Relaxed structures from a DFT study of perovskite SrTiO3 with 4 Ba for Sr in 8 formula units; one quasi-random cell, (001) film clamped to the lattice of SrVO3

They can include metastable forms, forms that only their symmetry keeps from distorting, and reference structures, such as a clean host or a free molecule. Many lattices were held, and may come from another functional. Learned potentials proposed many of the starting structures, and made any amorphous part.

A crystal, started in the perovskite structure (BaSrTi2O6), relaxed in PBEsol while clamped as a (001) film:
{"group": "P4_2mc", "cell": {"a": 7.621, "c": 8.408}, "sites": [["Ba", "2b", 0.5, 0.5, 0.0115], ["Ba", "2c", 0, 0.5, 0.0078], ["O", "4d", 0, 0.2445, 0.2299], ["O", "4d", 0, 0.2503, 0.7446], ["O", "4e", 0.2476, 0.5, 0.2384], ["O", "4e", 0.2486, 0.5, 0.7481], ["O", "8f", 0.2345, 0.254, 0.4862], ["Sr", "2a", 0, 0, 0.0231], ["Sr", "2c", 0, 0.5, 0.532], ["Ti", "8f", 0.2454, 0.2501, 0.2711]]}

A crystal, started in the perovskite structure (BaSrTi2O6), relaxed in r2SCAN+rVV10 while clamped as a (001) film:
{"group": "P4_2mc", "cell": {"a": 7.637, "c": 8.385}, "sites": [["Ba", "2b", 0.5, 0.5, 0.0102], ["Ba", "2c", 0, 0.5, 0.0073], ["O", "4d", 0, 0.243, 0.2333], ["O", "4d", 0, 0.2511, 0.7443], ["O", "4e", 0.2461, 0.5, 0.2417], ["O", "4e", 0.2491, 0.5, 0.7475], ["O", "8f", 0.2356, 0.2524, 0.4868], ["Sr", "2a", 0, 0, 0.0195], ["Sr", "2c", 0, 0.5, 0.5262], ["Ti", "8f", 0.2458, 0.2494, 0.2703]]}

A crystal, started in the perovskite structure (BaSrTi2O6), relaxed in LDA while clamped as a (001) film:
{"group": "P4_2mc", "cell": {"a": 7.552, "c": 8.207}, "sites": [["Ba", "2b", 0.5, 0.5, 0.0093], ["Ba", "2c", 0, 0.5, 0.0068], ["O", "4d", 0, 0.241, 0.2335], ["O", "4d", 0, 0.2532, 0.7442], ["O", "4e", 0.2446, 0.5, 0.2415], ["O", "4e", 0.2506, 0.5, 0.7471], ["O", "8f", 0.2364, 0.2524, 0.49], ["Sr", "2a", 0, 0, 0.018], ["Sr", "2c", 0, 0.5, 0.5245], ["Ti", "8f", 0.2462, 0.2493, 0.2685]]}
